Relaxed point defects in NBe4C4AlSi2 (P3m1)

Each is one defect in a periodic cell, named by the atoms that it adds and removes. Nearby atoms may have rearranged, and its site needn't be the most stable one. Unless it was free, the lattice is the bulk crystal's, which may come from another functional.

One interstitial H atom (Al9Be36C36HN9Si18, charge +1), loosely relaxed in r2SCAN:
109
Lattice="9.1962 0 0 4.5981 7.9641 0 0 0 12.6576" pbc="T T T"
N 4.593 7.714 0.008
N 3.077 0.002 0.055
N 6.111 0.003 0.055
N 4.594 2.654 0.056
N 7.663 2.666 0.06
N 10.719 2.668 0.059
N 6.139 5.306 0.052
N 9.191 5.313 0.054
N 12.242 5.305 0.052
Be 3.074 1.77 0.42
Be 6.121 1.77 0.42
Be 4.597 4.394 0.428
Be 7.667 4.442 0.423
Be 10.725 4.441 0.422
Be 9.197 7.085 0.417
Be 9.192 2.073 0.502
Be 6.285 7.043 0.468
Be 12.112 7.046 0.465
Be 9.195 0.011 1.727
Be 4.596 2.652 1.75
Be 9.195 5.319 1.743
Be 3.092 0.02 1.763
Be 6.102 0.02 1.762
Be 1.579 2.671 1.767
Be 7.612 2.673 1.769
Be 3.065 5.296 1.755
Be 6.126 5.294 1.758
C 9.195 1.773 2.329
C 3.071 1.777 2.38
C 6.124 1.777 2.38
C 4.597 4.428 2.375
C 7.66 4.428 2.378
C 10.732 4.429 2.379
C 6.139 7.085 2.363
C 9.196 7.086 2.382
C 12.253 7.086 2.364
Be 1.541 0.888 2.972
Be 4.598 0.898 2.999
Be 7.657 0.888 2.972
Be 3.077 3.547 2.997
Be 6.119 3.547 2.998
Be 9.197 3.556 2.972
Be 4.597 6.205 2.974
Be 7.667 6.199 2.984
Be 10.726 6.2 2.984
Be 3.063 1.776 4.232
Be 6.13 1.775 4.233
Be 9.194 1.774 4.216
Be 4.596 4.433 4.233
Be 7.661 4.427 4.228
Be 10.728 4.428 4.228
Be 6.133 7.082 4.222
Be 9.195 7.083 4.23
Be 12.256 7.083 4.222
C 1.533 0.893 4.865
C 4.6 0.894 4.878
C 7.668 0.893 4.866
C 3.068 3.546 4.88
C 6.133 3.546 4.88
C 9.198 3.542 4.867
C 4.6 6.204 4.869
C 7.666 6.201 4.875
C 10.731 6.201 4.876
Al 3.067 0.005 5.859
Al 6.131 0.005 5.86
Al 9.198 0.007 5.858
Al 4.599 2.66 5.87
Al 7.667 2.658 5.865
Al 10.728 2.659 5.863
Al 6.133 5.316 5.862
Al 9.198 5.314 5.861
Al 12.261 5.316 5.861
C 3.069 0.005 7.815
C 6.129 0.001 7.816
C 1.536 2.655 7.826
C 4.599 2.658 7.829
C 7.664 2.656 7.83
C 3.066 5.311 7.818
C 6.129 5.309 7.819
C 9.2 5.313 7.819
C 4.6 7.961 7.824
Si 3.071 1.771 8.426
Si 6.131 1.77 8.423
Si 9.201 1.772 8.417
Si 4.599 4.429 8.424
Si 7.669 4.433 8.418
Si 10.732 4.429 8.421
Si 6.145 7.08 8.411
Si 9.197 7.085 8.422
Si 12.256 7.08 8.412
C 3.069 1.774 10.346
C 6.135 1.774 10.344
C 4.602 4.43 10.344
C 7.671 4.421 10.335
C 10.727 4.423 10.338
C 6.142 7.075 10.324
C 9.2 7.083 10.34
C 12.258 7.077 10.324
C 9.198 1.767 10.357
Si 3.068 0.002 10.937
Si 6.13 0.002 10.937
Si 1.536 2.655 10.943
Si 4.599 2.658 10.945
Si 7.661 2.656 10.943
Si 6.141 5.303 10.931
Si 9.195 5.312 10.943
Si 12.253 5.303 10.932
Si 4.6 7.952 10.864
H 4.612 6.677 12.618

One interstitial H atom (Al9Be36C36HN9Si18, charge -1), loosely relaxed in r2SCAN:
109
Lattice="9.1962 0 0 4.5981 7.9641 0 0 0 12.6576" pbc="T T T"
N 4.595 2.651 0.055
N 7.659 2.655 0.059
N 10.721 2.651 0.054
N 6.129 5.302 0.058
N 9.188 5.302 0.058
N 12.256 5.308 0.06
N 7.658 7.956 0.054
N 10.727 7.958 0.06
N 13.786 7.958 0.06
Be 3.064 1.768 0.423
Be 6.131 1.771 0.426
Be 9.193 1.771 0.426
Be 4.6 4.423 0.426
Be 7.662 4.423 0.429
Be 10.723 4.423 0.426
Be 6.131 7.074 0.426
Be 9.193 7.074 0.426
Be 12.26 7.077 0.428
Be 4.598 2.653 1.742
Be 7.661 2.653 1.746
Be 10.723 2.653 1.741
Be 6.129 5.306 1.746
Be 9.192 5.305 1.746
Be 12.258 5.31 1.746
Be 7.661 7.957 1.742
Be 10.729 7.959 1.746
Be 13.788 7.959 1.746
C 3.063 1.767 2.358
C 6.133 1.77 2.37
C 9.189 1.77 2.37
C 4.601 4.424 2.37
C 7.662 4.423 2.381
C 10.721 4.424 2.37
C 6.129 7.071 2.37
C 9.194 7.071 2.37
C 12.259 7.076 2.382
Be 1.518 0.876 2.968
Be 4.611 0.876 2.968
Be 7.662 0.888 2.986
Be 6.131 3.539 2.99
Be 9.195 3.539 2.989
Be 3.065 3.555 2.968
Be 4.601 6.19 2.986
Be 7.662 6.192 2.989
Be 10.723 6.19 2.987
Be 3.063 1.767 4.174
Be 6.118 1.773 4.232
Be 9.202 1.773 4.231
Be 4.595 4.41 4.232
Be 7.661 4.422 4.235
Be 10.728 4.408 4.231
Be 6.137 7.081 4.231
Be 9.183 7.085 4.232
Be 12.259 7.077 4.233
C 1.51 0.872 4.822
C 4.626 0.872 4.818
C 3.067 3.571 4.818
C 7.665 0.886 4.882
C 6.12 3.533 4.89
C 9.21 3.532 4.889
C 4.6 6.195 4.882
C 7.663 6.213 4.889
C 10.728 6.194 4.882
Al 0.008 0.004 5.854
Al 6.123 0.004 5.853
Al 3.065 0.116 5.892
Al 1.633 2.596 5.892
Al 4.495 2.595 5.893
Al 7.664 2.657 5.864
Al 3.066 5.301 5.853
Al 6.133 5.308 5.864
Al 9.195 5.308 5.863
H 3.064 1.77 6.415
C 0.001 0.002 7.826
C 6.128 0.004 7.826
C 7.666 2.653 7.831
C 3.067 5.304 7.826
C 6.132 5.312 7.831
C 9.199 5.311 7.829
C 4.63 2.673 7.869
C 10.695 2.677 7.87
C 7.666 7.925 7.871
Si 3.065 1.771 8.385
Si 6.139 1.778 8.44
Si 9.195 1.777 8.441
Si 4.609 4.429 8.439
Si 7.668 4.427 8.428
Si 10.725 4.429 8.441
Si 6.135 7.076 8.44
Si 9.198 7.075 8.441
Si 12.263 7.08 8.423
C 3.07 1.773 10.335
C 7.666 4.427 10.345
C 12.265 7.082 10.343
C 6.138 1.769 10.356
C 9.194 1.768 10.356
C 4.599 4.431 10.355
C 10.734 4.431 10.357
C 6.129 7.078 10.355
C 9.203 7.08 10.357
Si 3.065 0.007 10.948
Si 1.538 2.65 10.948
Si 4.594 2.652 10.948
Si 7.664 2.655 10.957
Si 6.13 5.309 10.957
Si 9.197 5.309 10.956
Si 12.262 5.312 10.957
Si 4.596 7.963 10.957
Si 10.732 7.963 10.957
